Relaxed structures: MoS2 on WTeS

In the stack, the two sheets are strained by up to about 3% to share a cell.

The stack (Mo13S38Te12W12), relaxed in r2SCAN+rVV10:
75
Lattice="11.5247 0 0 -5.7624 9.9807 0 0 0 23.8558" pbc="T T F"
Te 1.921 0 6.992
Te 7.683 0 6.992
Te -0.96 1.663 6.992
Te 4.802 1.663 6.992
Te 1.921 3.327 6.992
Te 7.683 3.327 6.992
Te -0.96 4.99 6.992
Te 4.802 4.991 6.992
Te -3.842 6.654 6.992
Te 1.921 6.654 6.992
Te -0.961 8.317 6.992
Te 4.802 8.317 6.992
W -0.001 0 8.895
W 5.762 0.001 8.896
W 2.881 1.665 8.896
W 8.643 1.663 8.896
W 0 3.327 8.897
W 5.763 3.327 8.896
W -2.88 4.99 8.896
W 2.881 4.99 8.897
W 0 6.654 8.897
W 5.763 6.653 8.896
W -2.88 8.318 8.896
W 2.88 8.317 8.896
S 1.92 0.003 10.372
S 4.802 1.666 10.38
S 10.56 1.662 10.377
S 1.918 3.328 10.38
S 7.683 3.326 10.381
S -0.961 4.991 10.381
S 4.804 4.988 10.38
S -3.837 6.654 10.376
S 1.921 6.652 10.381
S -0.958 8.321 10.379
S 4.802 8.313 10.374
S 1.92 9.98 10.38
S 5.187 0.423 13.749
S 8.291 1.195 13.749
S 2.972 2.728 13.749
S 6.072 3.497 13.747
S -2.349 4.265 13.748
S 0.754 5.033 13.747
S 3.854 5.802 13.75
S 1.639 8.104 13.749
S -0.13 1.964 13.753
S 6.955 6.568 13.754
S -1.465 7.332 13.751
S 4.742 8.875 13.756
S -3.679 9.636 13.758
Mo 0.31 0.171 15.302
Mo 3.414 0.937 15.3
Mo 6.516 1.706 15.299
Mo 9.619 2.474 15.3
Mo 1.198 3.242 15.3
Mo 4.3 4.009 15.299
Mo 7.402 4.776 15.299
Mo -1.02 5.543 15.3
Mo 2.083 6.312 15.3
Mo 5.185 7.08 15.301
Mo -3.236 7.846 15.301
Mo -0.134 8.615 15.3
Mo 2.969 9.384 15.3
S 5.186 0.426 16.849
S 8.288 1.194 16.849
S -0.132 1.961 16.849
S 2.97 2.729 16.849
S 6.073 3.497 16.849
S -2.35 4.264 16.849
S 0.753 5.033 16.849
S 3.856 5.8 16.849
S 6.959 6.568 16.849
S -1.463 7.336 16.849
S 1.64 8.103 16.849
S 4.743 8.871 16.85
S -3.679 9.639 16.85
